Relaxed crystal structures

Cu2BeGeTe4 (I-4), relaxed in r2SCANh:
{"group": "I-4", "cell": {"a": 5.933, "c": 11.603}, "sites": [["Cu", "2a", 0, 0, 0], ["Cu", "2c", 0, 0.5, 0.25], ["Be", "2b", 0, 0, 0.5], ["Ge", "2d", 0, 0.5, 0.75], ["Te", "8g", 0.2385, 0.2455, 0.3816]]}

SrAg2GeTe4 (I222), relaxed in r2SCAN:
{"group": "I222", "cell": {"a": 7.541, "b": 7.855, "c": 8.524}, "sites": [["Ag", "4i", 0, 0, 0.3249], ["Sr", "2b", 0.5, 0, 0], ["Ge", "2d", 0, 0.5, 0], ["Te", "8k", 0.1996, 0.3061, 0.8271]]}

Cu2MgGeTe4 (I-4), relaxed in r2SCAN:
{"group": "I-4", "cell": {"a": 6.098, "c": 12.234}, "sites": [["Cu", "2a", 0, 0, 0], ["Cu", "2c", 0, 0.5, 0.25], ["Mg", "2b", 0, 0, 0.5], ["Ge", "2d", 0, 0.5, 0.75], ["Te", "8g", 0.2611, 0.2683, 0.3722]]}
